Relaxed structures: P213 CoSi(100) on Fm-3m Ag(100)

4 cells of CoSi(100) on 9 of Ag(100), with [001] along [011]; the film is strained by −1.0% and −1.0% in the plane and +1.0% along its normal. The learned potential PET-MAD placed the film on the substrate, for up to three pairs of terminations. DFT then relaxed up to 6 Å on each side of the interface, with the rest of the substrate held and the rest of the film rigid, and the same atoms of each slab alone.

The strained slab of P213 CoSi(100) alone (48 Co and 48 Si atoms), relaxed in r2SCAN+rVV10:
96
Lattice="8.6606 0 0 0 8.6606 0 0 0 25.6" pbc="T T F"
Si 1.545 0.694 6.918
Si 5.875 0.694 6.918
Si 1.545 5.024 6.918
Si 5.875 5.024 6.918
Co 0.736 2.856 6.956
Co 5.066 2.856 6.956
Co 0.736 7.186 6.956
Co 5.066 7.186 6.956
Si 2.906 2.793 7.559
Si 7.236 2.793 7.559
Si 2.906 7.124 7.559
Si 7.236 7.124 7.559
Co 3.741 0.663 7.771
Co 8.071 0.663 7.771
Co 3.741 4.994 7.771
Co 8.071 4.994 7.771
Si 0.751 1.97 9.07
Si 5.082 1.97 9.07
Co 1.619 4.096 9.054
Co 5.949 4.096 9.054
Si 0.751 6.3 9.07
Si 5.082 6.3 9.07
Co 1.619 8.427 9.054
Co 5.949 8.427 9.054
Co 2.865 1.912 9.948
Co 7.195 1.912 9.948
Si 3.737 4.118 9.893
Si 8.067 4.118 9.893
Co 2.865 6.243 9.948
Co 7.195 6.243 9.948
Si 3.737 8.448 9.893
Si 8.067 8.448 9.893
Co 0.71 2.808 11.24
Co 5.04 2.808 11.24
Co 0.71 7.138 11.24
Co 5.04 7.138 11.24
Si 1.571 0.6 11.29
Si 5.901 0.6 11.29
Si 1.571 4.931 11.29
Si 5.901 4.931 11.29
Si 2.916 2.768 12.108
Si 7.246 2.768 12.108
Si 2.916 7.098 12.108
Si 7.246 7.098 12.108
Co 3.782 0.646 12.156
Co 8.112 0.646 12.156
Co 3.782 4.976 12.156
Co 8.112 4.976 12.156
Co 1.611 4.07 13.445
Co 5.941 4.07 13.445
Co 1.611 8.4 13.445
Co 5.941 8.4 13.445
Si 0.744 1.954 13.495
Si 5.074 1.954 13.495
Si 0.744 6.285 13.495
Si 5.074 6.285 13.495
Si 3.726 4.12 14.311
Si 8.057 4.12 14.311
Si 3.726 8.45 14.311
Si 8.057 8.45 14.311
Co 2.864 1.909 14.351
Co 7.194 1.909 14.351
Co 2.864 6.24 14.351
Co 7.194 6.24 14.351
Co 0.694 2.812 15.614
Co 5.024 2.812 15.614
Co 0.694 7.143 15.614
Co 5.024 7.143 15.614
Si 1.566 0.608 15.693
Si 5.896 0.608 15.693
Si 1.566 4.938 15.693
Si 5.896 4.938 15.693
Co 3.781 0.638 16.503
Co 8.111 0.638 16.503
Si 2.914 2.76 16.518
Si 7.244 2.76 16.518
Co 3.781 4.969 16.503
Co 8.111 4.969 16.503
Si 2.914 7.09 16.518
Si 7.244 7.09 16.518
Co 1.573 4.073 17.785
Co 5.904 4.073 17.785
Co 1.573 8.403 17.785
Co 5.904 8.403 17.785
Si 0.728 1.942 18.023
Si 5.058 1.942 18.023
Si 0.728 6.272 18.023
Si 5.058 6.272 18.023
Co 2.897 1.891 18.614
Co 7.228 1.891 18.614
Co 2.897 6.221 18.614
Co 7.228 6.221 18.614
Si 3.702 4.051 18.681
Si 8.032 4.051 18.681
Si 3.702 8.381 18.681
Si 8.032 8.381 18.681
